Relaxed point defects in TbIrSe3 (Pnma)

Each is one defect in a periodic cell, named by the atoms that it adds and removes. Nearby atoms may have rearranged, and its site needn't be the most stable one. Unless it was free, the lattice is the bulk crystal's, which may come from another functional.

One Se vacancy (Ir16Se47Tb16, charge +2), relaxed in r2SCAN+rVV10:
79
Lattice="8.2947 -7.8076 0 8.2947 7.8076 0 0 0 12.812" pbc="T T T"
Se 5.335 -2.925 0.067
Se 5.338 0.97 0.073
Se 13.636 0.972 0.056
Se 5.337 4.868 0.062
Ir 9.775 -2.925 0.526
Ir 9.78 0.975 0.537
Ir 9.775 4.878 0.527
Ir 1.464 0.977 0.569
Se 8.386 -4.866 1.299
Se 8.408 -0.975 1.314
Se 8.407 2.928 1.312
Se 8.388 6.824 1.3
Tb 4.915 -0.991 2.197
Tb 13.221 -0.989 2.186
Tb 4.917 2.91 2.192
Tb 13.217 2.906 2.189
Se 10.934 -2.908 2.776
Se 2.602 0.983 2.846
Se 10.941 0.979 2.783
Se 10.928 4.865 2.775
Se 6.787 -2.92 3.636
Se 6.78 0.972 3.625
Se 6.791 4.865 3.638
Se 15.162 0.971 3.661
Tb 9.044 -4.775 4.121
Tb 9.049 6.74 4.131
Tb 9.058 -0.938 4.188
Tb 9.053 2.907 4.189
Se 4.278 -1.003 5.102
Se 12.605 -0.959 5.074
Se 4.281 2.944 5.101
Se 12.601 2.9 5.075
Ir 5.663 -2.967 5.899
Ir 5.623 0.97 5.878
Ir 13.969 0.971 5.879
Ir 5.664 4.907 5.9
Se 9.511 -2.919 6.322
Se 9.493 0.977 6.34
Se 9.511 4.87 6.328
Se 7.206 -4.963 6.492
Se 7.096 -0.979 6.486
Se 15.505 -0.902 6.497
Se 7.096 2.916 6.488
Ir 10.972 -0.961 6.933
Ir 10.969 2.912 6.936
Ir 10.973 -4.84 6.958
Ir 2.672 -1.015 6.957
Se 4.017 -2.969 7.699
Se 12.308 -2.887 7.692
Se 3.932 0.975 7.675
Se 12.329 0.979 7.727
Tb 7.553 -2.936 8.612
Tb 7.529 0.956 8.622
Tb 7.553 4.848 8.613
Tb 7.501 -6.85 8.67
Se 9.788 -4.917 9.154
Se 9.815 -0.985 9.181
Se 1.492 -0.944 9.157
Se 9.813 2.931 9.183
Se 5.626 -4.876 9.986
Se 5.635 -0.984 10.01
Se 13.924 -0.985 9.991
Se 5.634 2.93 10.009
Tb 3.34 -2.89 10.637
Tb 11.638 -2.935 10.636
Tb 3.395 0.991 10.612
Tb 11.641 0.99 10.615
Se 8.165 -6.834 11.493
Se 8.159 -2.92 11.478
Se 8.165 0.969 11.485
Se 8.162 4.865 11.475
Ir 6.783 -4.869 12.245
Ir 15.079 -0.992 12.247
Ir 6.79 -0.976 12.27
Ir 6.79 2.919 12.266
Se 11.238 -0.975 12.745
Se 11.237 2.931 12.746
Se 11.224 -4.89 12.752
Se 2.93 -0.958 12.757

One Se vacancy (Ir16Se47Tb16, charge -2, atomic moments summing to 1.8 μB), loosely relaxed in r2SCAN+rVV10:
79
Lattice="8.2947 -7.8076 0 8.2947 7.8076 0 0 0 12.812" pbc="T T T"
Se 5.496 0.975 0.014
Se 5.309 -2.991 0.093
Se 13.617 0.976 0.083
Se 5.307 4.932 0.09
Ir 9.714 0.985 0.387
Ir 9.786 -2.929 0.529
Ir 1.503 0.981 0.527
Ir 9.792 4.892 0.535
Se 8.424 -4.882 1.325
Se 8.415 -0.939 1.265
Se 8.426 2.899 1.265
Se 8.425 6.845 1.328
Tb 5.006 -0.975 2.117
Tb 4.991 2.919 2.118
Tb 13.125 -0.958 2.192
Tb 13.126 2.909 2.206
Se 10.922 -2.931 2.786
Se 2.664 0.979 2.769
Se 10.891 0.973 2.826
Se 10.927 4.894 2.79
Se 6.789 -2.934 3.633
Se 6.805 0.977 3.638
Se 15.064 0.978 3.629
Se 6.786 4.887 3.626
Tb 9.058 -4.86 4.196
Tb 9.068 -0.943 4.179
Tb 9.07 2.922 4.179
Tb 9.057 6.844 4.198
Se 4.293 -0.98 5.059
Se 12.554 -0.98 5.093
Se 4.291 2.921 5.059
Se 12.548 2.924 5.095
Ir 5.64 -2.931 5.89
Ir 5.648 0.972 5.885
Ir 13.918 0.976 5.886
Ir 5.641 4.872 5.884
Se 9.49 -2.924 6.328
Se 1.198 0.978 6.319
Se 9.486 4.879 6.329
Se 9.467 0.973 6.364
Se 7.093 -4.888 6.488
Se 7.11 -0.975 6.495
Se 15.384 -0.976 6.486
Se 7.11 2.914 6.498
Ir 10.953 -4.88 6.924
Ir 2.656 -0.975 6.925
Ir 10.936 -0.97 6.965
Ir 10.93 2.922 6.966
Se 4.007 -2.923 7.747
Se 12.31 -2.932 7.742
Se 4.013 0.977 7.732
Se 12.299 0.978 7.754
Tb 7.542 -6.847 8.612
Tb 7.531 -2.929 8.615
Tb 7.534 4.866 8.62
Tb 7.497 0.981 8.69
Se 9.818 -4.885 9.179
Se 1.52 -0.978 9.181
Se 9.769 -0.957 9.226
Se 9.762 2.907 9.239
Se 5.655 -4.883 10.026
Se 5.712 -0.962 10.012
Se 13.95 -0.973 10.028
Se 5.719 2.916 10.018
Tb 3.391 -2.926 10.635
Tb 11.673 -2.902 10.631
Tb 3.454 0.993 10.629
Tb 11.613 0.994 10.646
Se 8.171 -6.833 11.48
Se 8.169 -2.956 11.483
Se 8.173 4.908 11.489
Ir 6.801 -4.891 12.279
Ir 6.822 -1.019 12.273
Ir 15.092 -0.968 12.283
Ir 6.823 2.974 12.283
Se 11.263 -4.883 12.73
Se 2.971 -0.961 12.732
Se 11.191 -0.953 12.713
Se 11.196 2.915 12.725

One Se vacancy (Ir16Se47Tb16, charge +1, atomic moments summing to 0.7 μB), relaxed in r2SCAN+rVV10:
79
Lattice="8.2947 -7.8076 0 8.2947 7.8076 0 0 0 12.812" pbc="T T T"
Se 5.336 -2.928 0.069
Se 5.341 0.972 0.069
Se 13.639 0.972 0.069
Se 5.341 4.872 0.067
Ir 9.782 -2.924 0.525
Ir 9.783 0.978 0.533
Ir 9.781 4.881 0.528
Ir 1.474 0.98 0.56
Se 8.404 -4.865 1.319
Se 8.414 -0.975 1.316
Se 8.414 2.931 1.316
Se 8.405 6.827 1.319
Tb 4.913 -0.989 2.2
Tb 13.219 -0.987 2.193
Tb 4.914 2.907 2.196
Tb 13.217 2.904 2.195
Se 10.94 -2.914 2.771
Se 2.611 0.978 2.832
Se 10.936 0.976 2.783
Se 10.933 4.865 2.776
Se 6.786 -2.928 3.631
Se 6.784 0.972 3.625
Se 6.791 4.872 3.634
Se 15.166 0.969 3.666
Tb 9.077 -4.803 4.167
Tb 9.05 -0.953 4.195
Tb 9.051 2.922 4.199
Tb 9.073 6.761 4.183
Se 4.268 -0.989 5.094
Se 12.594 -0.968 5.078
Se 4.271 2.928 5.092
Se 12.591 2.906 5.078
Ir 5.65 -2.953 5.886
Ir 5.621 0.97 5.877
Ir 13.961 0.97 5.879
Ir 5.651 4.891 5.888
Se 9.494 -2.926 6.319
Se 9.494 0.975 6.337
Se 9.496 4.875 6.327
Se 7.186 -4.951 6.487
Se 7.088 -0.98 6.485
Se 15.481 -0.918 6.495
Se 7.09 2.917 6.487
Ir 10.932 -4.897 6.921
Ir 2.632 -0.955 6.919
Ir 10.959 -0.977 6.934
Ir 10.958 2.924 6.935
Se 4.006 -2.939 7.704
Se 12.295 -2.924 7.697
Se 3.933 0.976 7.681
Se 12.318 0.976 7.726
Tb 7.556 -6.85 8.645
Tb 7.536 -2.945 8.606
Tb 7.527 0.955 8.612
Tb 7.537 4.858 8.609
Se 9.787 -4.916 9.147
Se 1.492 -0.941 9.149
Se 9.808 -0.987 9.183
Se 9.808 2.933 9.184
Se 5.642 -4.879 10.007
Se 5.639 -0.979 10.014
Se 13.94 -0.977 10.009
Se 5.641 2.927 10.013
Tb 3.356 -2.897 10.618
Tb 11.657 -2.927 10.621
Tb 3.39 0.992 10.603
Tb 11.661 0.993 10.61
Se 8.164 -6.833 11.496
Se 8.161 -2.928 11.479
Se 8.165 0.971 11.482
Se 8.166 4.875 11.477
Ir 6.792 -4.876 12.267
Ir 6.794 -0.978 12.269
Ir 15.089 -0.984 12.265
Ir 6.796 2.923 12.267
Se 11.231 -4.885 12.743
Se 2.936 -0.961 12.746
Se 11.242 -0.972 12.738
Se 11.241 2.932 12.74

One Se vacancy (Ir16Se47Tb16, charge -1, atomic moments summing to 0.9 μB), relaxed in r2SCAN+rVV10:
79
Lattice="8.2947 -7.8076 0 8.2947 7.8076 0 0 0 12.812" pbc="T T T"
Se 5.494 0.977 0.033
Se 5.32 -2.976 0.084
Se 13.622 0.974 0.076
Se 5.324 4.904 0.07
Ir 9.788 -2.93 0.533
Ir 1.506 0.981 0.524
Ir 9.678 0.991 0.467
Ir 9.794 4.897 0.538
Se 8.428 -4.883 1.324
Se 8.411 -0.961 1.294
Se 8.426 2.931 1.303
Se 8.427 6.849 1.327
Tb 4.98 -0.975 2.135
Tb 4.96 2.911 2.141
Tb 13.148 -0.974 2.182
Tb 13.142 2.919 2.196
Se 10.871 0.97 2.739
Se 10.929 -2.929 2.785
Se 2.66 0.979 2.77
Se 10.931 4.894 2.792
Se 6.783 -2.939 3.624
Se 6.801 0.977 3.633
Se 15.059 0.975 3.622
Se 6.782 4.889 3.62
Tb 9.06 -4.864 4.199
Tb 9.051 -0.961 4.187
Tb 9.058 2.94 4.194
Tb 9.053 6.848 4.2
Se 4.284 -0.979 5.065
Se 12.545 -0.972 5.089
Se 4.284 2.92 5.063
Se 12.542 2.918 5.094
Ir 5.632 -2.934 5.876
Ir 5.646 0.972 5.881
Ir 13.919 0.975 5.881
Ir 5.634 4.877 5.872
Se 9.489 -2.924 6.332
Se 1.198 0.978 6.323
Se 9.471 0.972 6.349
Se 9.486 4.88 6.335
Se 7.091 -4.887 6.484
Se 7.097 -0.985 6.485
Se 15.383 -0.977 6.482
Se 7.096 2.924 6.488
Ir 10.951 -4.88 6.929
Ir 2.656 -0.975 6.931
Ir 10.934 -0.97 6.966
Ir 10.928 2.921 6.967
Se 4.011 -2.925 7.741
Se 12.312 -2.932 7.738
Se 4.016 0.978 7.731
Se 12.302 0.978 7.749
Tb 7.541 -6.848 8.611
Tb 7.536 -2.936 8.617
Tb 7.536 4.868 8.62
Tb 7.493 0.981 8.666
Se 9.819 -4.884 9.184
Se 1.522 -0.973 9.186
Se 9.767 -0.95 9.228
Se 9.762 2.905 9.237
Se 5.658 -4.88 10.027
Se 5.728 -0.958 10.024
Se 13.951 -0.976 10.029
Se 5.746 2.906 10.034
Tb 3.395 -2.918 10.625
Tb 11.67 -2.902 10.618
Tb 3.461 0.994 10.628
Tb 11.643 0.995 10.623
Se 8.17 -6.833 11.482
Se 8.172 -2.956 11.488
Se 8.179 4.905 11.495
Ir 6.8 -4.891 12.281
Ir 6.846 -1.011 12.289
Ir 15.092 -0.97 12.284
Ir 6.857 2.967 12.306
Se 11.263 -4.882 12.726
Se 2.973 -0.959 12.728
Se 11.185 -0.949 12.701
Se 11.187 2.913 12.716

One Tb vacancy (Ir16Se48Tb15, charge -3), loosely relaxed in r2SCAN+rVV10:
79
Lattice="8.2947 -7.8076 0 8.2947 7.8076 0 0 0 12.812" pbc="T T T"
Se 5.326 0.969 0.029
Se 5.35 -2.923 0.059
Se 13.648 0.97 0.073
Se 5.351 4.86 0.061
Ir 9.815 0.975 0.526
Ir 9.808 -2.947 0.561
Ir 1.474 0.976 0.59
Ir 9.811 4.9 0.559
Se 8.438 -0.968 1.342
Se 8.44 2.919 1.339
Se 8.425 6.824 1.349
Se 8.423 -4.87 1.352
Tb 4.908 -0.955 2.147
Tb 4.905 2.871 2.146
Tb 13.211 -1.012 2.174
Tb 13.21 2.928 2.175
Se 10.949 -2.93 2.804
Se 2.637 0.976 2.823
Se 10.959 0.976 2.777
Se 10.951 4.884 2.802
Se 6.78 -2.921 3.618
Se 6.793 0.98 3.626
Se 15.077 0.976 3.61
Se 6.784 4.874 3.619
Tb 9.065 -4.86 4.215
Tb 9.035 -0.945 4.199
Tb 9.038 2.939 4.199
Tb 9.067 6.849 4.216
Se 4.276 -0.964 5.075
Se 12.57 -0.981 5.061
Se 4.278 2.916 5.071
Se 12.567 2.932 5.062
Ir 5.633 -2.922 5.863
Ir 5.615 0.976 5.891
Ir 13.926 0.975 5.853
Ir 5.636 4.873 5.864
Se 9.485 -2.91 6.304
Se 1.199 0.984 6.333
Se 9.481 0.982 6.333
Se 9.487 4.876 6.306
Se 7.084 -4.888 6.475
Se 7.088 -0.976 6.482
Se 15.38 -0.971 6.477
Se 7.09 2.923 6.483
Ir 10.937 -4.878 6.925
Ir 2.641 -0.967 6.929
Ir 10.948 -0.97 6.93
Ir 10.948 2.932 6.932
Se 4.013 -2.916 7.728
Se 12.306 -2.929 7.724
Se 12.315 0.98 7.722
Se 4.025 0.984 7.795
Tb 7.599 -6.848 8.65
Tb 7.565 -2.958 8.616
Tb 7.462 0.962 8.634
Tb 7.557 4.876 8.616
Se 9.724 -4.85 9.145
Se 1.424 -1.018 9.145
Se 9.827 -0.975 9.19
Se 9.826 2.923 9.191
Se 5.664 -4.894 10.031
Se 5.768 -1.041 9.987
Se 13.955 -0.971 10.034
Se 5.762 2.977 9.991
Tb 11.667 -3.086 10.606
Tb 3.374 -2.745 10.606
Tb 11.696 0.988 10.608
Se 8.203 -6.837 11.513
Se 8.201 -2.944 11.503
Se 8.181 0.97 11.496
Se 8.199 4.883 11.504
Ir 6.811 -4.889 12.286
Ir 6.826 -0.984 12.281
Ir 15.105 -0.978 12.287
Ir 6.825 2.923 12.282
Se 11.233 -4.924 12.721
Se 11.257 -0.998 12.713
Se 2.94 -0.925 12.718
Se 11.256 2.951 12.712

One Tb vacancy (Ir16Se48Tb15, charge -2, atomic moments summing to 0.8 μB), loosely relaxed in r2SCAN+rVV10:
79
Lattice="8.2947 -7.8076 0 8.2947 7.8076 0 0 0 12.812" pbc="T T T"
Se 5.347 -2.906 0.06
Se 5.383 0.973 0.094
Se 13.644 0.969 0.069
Se 5.352 4.846 0.065
Ir 9.813 0.974 0.516
Ir 9.812 -2.952 0.563
Ir 1.464 0.974 0.596
Ir 9.812 4.9 0.56
Se 8.438 -0.969 1.317
Se 8.441 2.921 1.318
Se 8.415 -4.866 1.355
Se 8.416 6.818 1.354
Tb 4.881 -0.972 2.179
Tb 13.218 -1.007 2.179
Tb 4.883 2.884 2.181
Tb 13.213 2.923 2.178
Se 10.944 -2.924 2.807
Se 2.632 0.978 2.828
Se 10.95 0.978 2.77
Se 10.948 4.882 2.802
Se 6.778 -2.92 3.616
Se 6.788 0.973 3.616
Se 15.079 0.975 3.612
Se 6.78 4.867 3.618
Tb 9.058 -4.86 4.22
Tb 9.04 -0.949 4.194
Tb 9.045 2.941 4.197
Tb 9.059 6.852 4.22
Se 4.271 -0.964 5.085
Se 12.567 -0.976 5.062
Se 4.269 2.921 5.088
Se 12.566 2.93 5.061
Ir 5.632 -2.924 5.861
Ir 5.617 0.976 5.885
Ir 13.927 0.976 5.853
Ir 5.633 4.876 5.864
Se 9.491 -2.91 6.31
Se 1.205 0.987 6.345
Se 9.485 0.983 6.328
Se 9.493 4.882 6.309
Se 7.084 -4.888 6.472
Se 7.092 -0.981 6.47
Se 15.38 -0.971 6.475
Se 7.093 2.926 6.472
Ir 10.937 -4.869 6.945
Ir 2.645 -0.969 6.947
Ir 10.948 -0.965 6.93
Ir 10.949 2.931 6.93
Se 4.017 -2.924 7.728
Se 12.309 -2.92 7.727
Se 12.317 0.983 7.72
Se 4.04 0.982 7.792
Tb 7.592 -6.85 8.649
Tb 7.573 -2.96 8.611
Tb 7.47 0.961 8.615
Tb 7.566 4.877 8.61
Se 9.725 -4.853 9.161
Se 1.424 -1.009 9.157
Se 9.827 -0.975 9.19
Se 9.826 2.926 9.189
Se 5.667 -4.895 10.028
Se 5.768 -1.05 9.973
Se 13.956 -0.972 10.032
Se 5.766 2.983 9.979
Tb 11.671 -3.08 10.597
Tb 3.367 -2.751 10.596
Tb 11.698 0.989 10.601
Se 8.194 -6.841 11.521
Se 8.203 -2.948 11.506
Se 8.189 0.97 11.473
Se 8.199 4.882 11.504
Ir 6.807 -4.885 12.283
Ir 6.817 -0.975 12.261
Ir 15.101 -0.982 12.285
Ir 6.82 2.917 12.268
Se 11.228 -4.951 12.705
Se 11.264 -1.008 12.712
Se 2.932 -0.907 12.709
Se 11.262 2.957 12.712

One Ir vacancy (Ir15Se48Tb16, charge -3), relaxed in r2SCAN+rVV10:
79
Lattice="8.2947 -7.8076 0 8.2947 7.8076 0 0 0 12.812" pbc="T T T"
Se 5.385 -2.95 0.037
Se 5.292 0.972 0.016
Se 13.727 0.971 0.025
Se 5.387 4.893 0.028
Ir 9.811 0.975 0.548
Ir 9.764 -2.886 0.558
Ir 9.757 4.834 0.561
Se 8.408 -0.946 1.332
Se 8.407 2.893 1.336
Se 8.283 -4.729 1.392
Se 8.262 6.661 1.407
Tb 13.472 -1.032 2.161
Tb 4.76 -0.949 2.154
Tb 4.749 2.866 2.153
Tb 13.45 2.946 2.169
Se 10.948 -2.9 2.785
Se 10.978 0.979 2.787
Se 10.947 4.856 2.786
Se 2.67 0.977 2.899
Se 6.754 0.976 3.627
Se 6.768 -2.891 3.707
Se 15.126 0.977 3.652
Se 6.778 4.849 3.722
Tb 9.106 -4.889 4.127
Tb 9.118 6.883 4.135
Tb 9.06 -0.95 4.189
Tb 9.064 2.942 4.19
Se 4.294 -0.989 5.089
Se 12.599 -1.004 5.074
Se 4.295 2.941 5.091
Se 12.596 2.944 5.075
Ir 5.652 -2.911 5.933
Ir 5.631 0.975 5.89
Ir 13.945 0.97 5.874
Ir 5.655 4.857 5.938
Se 9.491 -2.918 6.301
Se 1.187 0.981 6.32
Se 9.498 0.98 6.312
Se 9.497 4.878 6.302
Se 7.117 -4.892 6.48
Se 7.106 -0.958 6.498
Se 15.416 -0.976 6.484
Se 7.109 2.903 6.498
Ir 10.938 -4.874 6.921
Ir 2.647 -0.972 6.92
Ir 10.951 -0.974 6.931
Ir 10.954 2.93 6.931
Se 12.313 0.976 7.726
Se 3.992 -2.92 7.771
Se 12.282 -2.926 7.773
Se 3.991 0.982 7.769
Tb 7.517 -6.834 8.637
Tb 7.509 -2.943 8.592
Tb 7.532 0.961 8.63
Tb 7.514 4.863 8.591
Se 9.763 -4.846 9.14
Se 1.471 -1.019 9.143
Se 9.809 -0.967 9.182
Se 9.816 2.912 9.183
Se 5.656 -4.879 9.994
Se 5.667 -0.982 10.008
Se 13.957 -0.982 9.987
Se 5.668 2.922 10.011
Tb 11.705 0.985 10.626
Tb 3.395 -2.904 10.67
Tb 11.695 -2.934 10.667
Tb 3.017 0.977 10.727
Se 8.287 -6.834 11.39
Se 8.196 -2.896 11.47
Se 8.176 0.972 11.493
Se 8.197 4.84 11.47
Ir 6.868 -4.888 12.201
Ir 15.168 -0.972 12.196
Ir 6.796 -0.971 12.263
Ir 6.799 2.916 12.266
Se 11.161 -4.854 12.69
Se 2.86 -0.995 12.695
Se 11.287 -0.97 12.767
Se 11.284 2.924 12.767

One Ir vacancy (Ir15Se48Tb16, charge -2, atomic moments summing to 0.8 μB), relaxed in r2SCAN+rVV10:
79
Lattice="8.2947 -7.8076 0 8.2947 7.8076 0 0 0 12.812" pbc="T T T"
Se 5.38 -2.947 0.047
Se 5.298 0.972 0.02
Se 5.382 4.889 0.04
Se 13.733 0.973 0.054
Ir 9.813 0.978 0.533
Ir 9.771 -2.873 0.566
Ir 9.768 4.832 0.56
Se 8.418 -0.93 1.329
Se 8.415 2.892 1.33
Se 8.343 -4.705 1.383
Se 8.298 6.647 1.402
Tb 4.76 -0.954 2.154
Tb 13.392 -1.02 2.178
Tb 4.761 2.869 2.161
Tb 13.324 2.923 2.187
Se 10.95 -2.893 2.794
Se 10.972 0.975 2.778
Se 10.943 4.852 2.791
Se 2.625 0.983 2.877
Se 6.766 -2.89 3.649
Se 6.748 0.972 3.614
Se 15.116 0.982 3.631
Se 6.769 4.841 3.687
Tb 9.119 -4.896 4.173
Tb 9.056 -0.954 4.195
Tb 9.052 2.944 4.194
Tb 9.111 6.882 4.16
Se 4.282 -0.982 5.076
Se 12.593 -0.998 5.074
Se 4.286 2.934 5.084
Se 12.588 2.932 5.07
Ir 5.649 -2.921 5.892
Ir 5.629 0.973 5.878
Ir 13.945 0.97 5.864
Ir 5.65 4.86 5.918
Se 9.491 -2.915 6.313
Se 1.184 0.975 6.343
Se 9.498 0.98 6.317
Se 9.497 4.876 6.309
Se 7.11 -4.889 6.478
Se 7.097 -0.967 6.483
Se 15.407 -0.979 6.481
Se 7.102 2.905 6.491
Ir 10.94 -4.876 6.924
Ir 2.652 -0.976 6.924
Ir 10.954 -0.974 6.934
Ir 10.957 2.929 6.93
Se 4.013 -2.926 7.748
Se 12.323 0.977 7.725
Se 12.292 -2.925 7.762
Se 3.999 0.981 7.762
Tb 7.5 -6.836 8.641
Tb 7.513 -2.936 8.595
Tb 7.529 0.959 8.623
Tb 7.517 4.863 8.595
Se 9.767 -4.847 9.146
Se 1.479 -1.015 9.149
Se 9.811 -0.966 9.184
Se 9.822 2.918 9.184
Se 5.678 -4.874 10.031
Se 5.667 -0.98 10.015
Se 13.968 -0.987 10.012
Se 5.667 2.92 10.015
Tb 11.72 0.985 10.621
Tb 3.403 -2.902 10.659
Tb 11.699 -2.937 10.656
Tb 3.063 0.98 10.701
Se 8.281 -6.837 11.399
Se 8.202 -2.896 11.479
Se 8.174 0.974 11.487
Se 8.199 4.844 11.477
Ir 15.18 -0.971 12.23
Ir 6.898 -4.889 12.255
Ir 6.801 -0.969 12.27
Ir 6.801 2.917 12.269
Se 11.162 -4.862 12.69
Se 2.861 -0.984 12.688
Se 11.283 2.923 12.748
Se 11.292 -0.964 12.755

One interstitial Tb atom (Ir16Se48Tb17, charge +3), loosely relaxed in r2SCAN+rVV10:
81
Lattice="8.2947 -7.8076 0 8.2947 7.8076 0 0 0 12.812" pbc="T T T"
Se 5.28 -2.967 0.071
Se 5.277 1.007 0.069
Se 13.605 0.854 0.223
Se 5.308 4.998 0.213
Ir 9.637 -2.944 0.496
Ir 1.524 1.01 0.512
Ir 9.64 1.003 0.494
Ir 9.819 4.856 0.515
Se 8.397 -4.915 1.346
Tb 11.711 -0.979 1.324
Se 8.4 2.971 1.347
Se 8.576 6.839 1.288
Se 8.263 -0.97 1.355
Tb 4.961 -0.99 2.204
Tb 4.898 2.883 2.207
Tb 13.194 2.946 2.219
Tb 14.489 -0.977 2.573
Se 2.699 0.997 2.746
Se 11.001 4.86 2.745
Se 10.779 -3.007 2.782
Se 10.776 1.063 2.78
Se 6.777 -2.949 3.614
Se 6.778 0.997 3.612
Se 7.096 -6.596 3.731
Se 7.108 4.659 3.724
Tb 8.93 -0.962 4.231
Tb 9.211 -4.85 4.302
Tb 1.154 -0.972 4.342
Tb 9.221 2.927 4.306
Se 12.654 -0.984 4.859
Se 4.267 -0.98 5.1
Se 4.292 2.94 5.06
Se 12.579 2.906 5.07
Ir 14.008 0.967 5.788
Ir 5.719 4.88 5.782
Ir 5.64 -2.945 5.858
Ir 5.643 0.985 5.858
Se 9.502 -2.915 6.328
Se 9.504 0.965 6.33
Se 15.463 -0.98 6.423
Se 1.261 0.994 6.418
Se 9.557 4.865 6.427
Se 7.11 -4.878 6.494
Se 7.069 -0.984 6.474
Se 7.114 2.915 6.494
Ir 10.981 -0.979 6.775
Ir 10.993 -4.854 6.955
Ir 2.703 -0.975 7.017
Ir 10.992 2.899 6.969
Se 12.385 -2.869 7.608
Se 12.378 0.905 7.622
Se 4.07 1.007 7.745
Se 4.071 -2.96 7.751
Tb 7.548 -6.854 8.604
Tb 7.52 -2.939 8.575
Tb 7.517 0.955 8.578
Tb 7.545 4.869 8.608
Se 9.879 -0.981 8.968
Se 9.825 -4.855 9.195
Se 1.508 -0.974 9.231
Se 9.823 2.905 9.207
Se 5.665 -4.885 10.029
Se 5.629 -0.972 9.993
Se 5.661 2.94 10.034
Se 13.994 -0.971 10.065
Tb 11.803 -2.973 10.438
Tb 11.815 1.058 10.46
Tb 3.363 -2.901 10.586
Tb 3.358 0.988 10.584
Se 8.167 -6.824 11.488
Se 8.012 -2.989 11.49
Se 8.007 1.036 11.493
Se 8.166 4.87 11.491
Se 10.42 -0.97 11.914
Ir 6.735 -4.931 12.315
Ir 6.701 -0.977 12.251
Ir 15.16 -0.978 12.306
Ir 6.733 2.977 12.318
Se 11.201 -4.815 12.695
Se 2.99 -0.969 12.717
Se 11.204 2.878 12.696

One interstitial Tb atom (Ir16Se48Tb17, charge +2, atomic moments summing to 0.9 μB), loosely relaxed in r2SCAN+rVV10:
81
Lattice="8.2947 -7.8076 0 8.2947 7.8076 0 0 0 12.812" pbc="T T T"
Se 5.287 -2.965 0.062
Se 5.284 1.009 0.062
Se 13.64 0.84 0.25
Se 5.341 5.01 0.242
Ir 9.634 -2.953 0.493
Ir 1.532 1.008 0.503
Ir 9.639 1.012 0.49
Ir 9.828 4.858 0.504
Se 8.393 -4.923 1.338
Se 8.267 -0.97 1.349
Se 8.397 2.98 1.339
Se 8.583 6.837 1.283
Tb 11.699 -0.98 1.387
Tb 4.963 -0.987 2.196
Tb 4.921 2.898 2.198
Tb 13.223 2.938 2.206
Tb 14.492 -0.975 2.61
Se 2.699 0.997 2.744
Se 11.001 4.861 2.743
Se 10.761 -3.032 2.795
Se 10.762 1.085 2.791
Se 6.777 -2.93 3.612
Se 6.775 0.983 3.609
Se 7.045 -6.528 3.732
Se 7.064 4.593 3.726
Tb 8.931 -0.961 4.231
Tb 9.192 -4.854 4.301
Tb 1.096 -0.974 4.305
Tb 9.201 2.925 4.302
Se 12.648 -0.984 4.874
Se 4.266 -0.98 5.089
Se 4.291 2.938 5.062
Se 12.582 2.907 5.07
Ir 14 0.971 5.812
Ir 5.71 4.875 5.806
Ir 5.639 -2.941 5.858
Ir 5.64 0.982 5.858
Se 9.499 -2.916 6.327
Se 9.503 0.965 6.33
Se 15.459 -0.982 6.414
Se 1.255 0.988 6.4
Se 9.552 4.868 6.409
Se 7.109 -4.871 6.505
Se 7.071 -0.982 6.478
Se 7.113 2.908 6.507
Ir 10.976 -0.98 6.782
Ir 10.988 -4.857 6.95
Ir 2.698 -0.976 7.001
Ir 10.988 2.902 6.962
Se 12.371 -2.871 7.628
Se 12.363 0.909 7.64
Se 4.065 -2.956 7.747
Se 4.062 1.004 7.74
Tb 7.548 -6.855 8.594
Tb 7.528 -2.935 8.578
Tb 7.529 0.951 8.583
Tb 7.547 4.869 8.599
Se 9.878 -0.983 8.977
Se 9.829 -4.854 9.194
Se 1.512 -0.974 9.22
Se 9.828 2.903 9.204
Se 5.665 -4.884 10.015
Se 5.626 -0.973 9.987
Se 5.659 2.938 10.022
Se 13.999 -0.974 10.06
Tb 11.819 -2.962 10.468
Tb 11.836 1.049 10.494
Tb 3.356 -2.909 10.589
Tb 3.357 0.994 10.585
Se 8.175 -6.82 11.475
Se 8.025 -2.984 11.478
Se 8.021 1.032 11.479
Se 8.175 4.865 11.475
Se 10.436 -0.969 11.933
Ir 6.706 -0.975 12.243
Ir 6.739 -4.929 12.293
Ir 15.19 -0.978 12.296
Ir 6.737 2.976 12.298
Se 11.209 -4.811 12.698
Se 2.998 -0.969 12.711
Se 11.215 2.872 12.702
